Relaxed crystal structures

NiF2 (P42/mnm), relaxed in PBE:
{"group": "P4_2/mnm", "cell": {"a": 4.72, "c": 3.095}, "sites": [["Ni", "2a", 0, 0, 0], ["F", "4f", 0.3033, 0.3033, 0]]}

Ni2F5 (C2/c), relaxed in PBE:
{"group": "C2/c", "cell": {"a": 7.401, "b": 7.279, "c": 6.924, "beta": 118.54}, "sites": [["Ni", "4a", 0, 0, 0], ["Ni", "4b", 0, 0.5, 0], ["F", "4e", 0, 0.0827, 0.25], ["F", "8f", 0.3102, -0.0273, 0.1631], ["F", "8f", 0.028, 0.2477, -0.0491]]}

Ni2MnF6 (P312), relaxed in PBE:
{"group": "P312", "cell": {"a": 5.196, "c": 4.548}, "sites": [["Ni", "1a", 0, 0, 0], ["Mn", "1d", "1/3", "2/3", 0.5], ["Ni", "1f", "2/3", "1/3", 0.5], ["F", "6l", 0.3323, 0.0093, 0.2554]]}

Ni2MnF6 (Cmmm), relaxed in PBE:
{"group": "Cmmm", "cell": {"a": 6.77, "b": 6.789, "c": 9.474}, "sites": [["Ni", "2a", 0, 0, 0], ["Mn", "4k", 0, 0, 0.3293], ["Ni", "2c", 0.5, 0, 0.5], ["Ni", "4l", 0, 0.5, 0.1628], ["F", "4g", 0.3019, 0, 0], ["F", "8o", 0.308, 0, 0.3308], ["F", "8n", 0, 0.2003, 0.1599], ["F", "4j", 0, 0.2016, 0.5]]}

Ni3Mn2F10 (C2/m), relaxed in PBE:
{"group": "C2/m", "cell": {"a": 5.118, "b": 15.437, "c": 4.558, "beta": 90.39}, "sites": [["Ni", "2a", 0, 0, 0], ["Mn", "4g", 0, 0.1963, 0], ["Ni", "4h", 0, 0.4005, 0.5], ["F", "4i", 0.3236, 0, 0.2743], ["F", "8j", 0.8229, 0.0962, 0.2332], ["F", "8j", 0.3424, 0.1979, 0.2499]]}

CuNi2F6 (C2/m), relaxed in PBE:
{"group": "C2/m", "cell": {"a": 5.264, "b": 8.659, "c": 4.613, "beta": 95.03}, "sites": [["Cu", "2a", 0, 0, 0], ["Ni", "4h", 0, 0.3326, 0.5], ["F", "4i", 0.6369, 0, 0.2695], ["F", "8j", 0.1538, 0.1661, 0.2598]]}

Ni2CoF6 (P312), relaxed in PBE:
{"group": "P312", "cell": {"a": 5.142, "c": 4.488}, "sites": [["Ni", "1a", 0, 0, 0], ["Co", "1d", "1/3", "2/3", 0.5], ["Ni", "1f", "2/3", "1/3", 0.5], ["F", "6l", 0.332, 0.0031, 0.2566]]}
